Relaxed structures from a DFT study of a free-standing (110) film of 6 cation layers cut from anatase (I41/amd) TiO2; bare

They can include metastable forms, forms that only their symmetry keeps from distorting, and reference structures, such as a clean host or a free molecule. Many lattices were held, and may come from another functional. Learned potentials proposed many of the starting structures, and made any amorphous part.

A film (12 O and 6 Ti atoms), relaxed in r2SCAN+rVV10:
18
Lattice="5.3382 0 0 2.6691 4.7649 0 0 0 21.2" pbc="T T F"
O 2.923 1.794 7.008
O 5.373 3.031 7.273
Ti 2.622 0.057 7.608
Ti 3.98 2.429 8.353
O 3.751 4.498 8.466
O 3.82 0.448 8.861
O 2.626 2.843 9.794
O 5.33 2.01 9.918
Ti 5.305 0.026 10.105
Ti 1.376 2.355 11.095
O 1.351 0.37 11.282
O 6.723 4.303 11.406
O 2.861 1.932 12.338
O 5.599 2.648 12.734
Ti 5.369 4.716 12.847
Ti 4.058 2.323 13.591
O 3.976 4.114 13.926
O 3.756 0.587 14.192
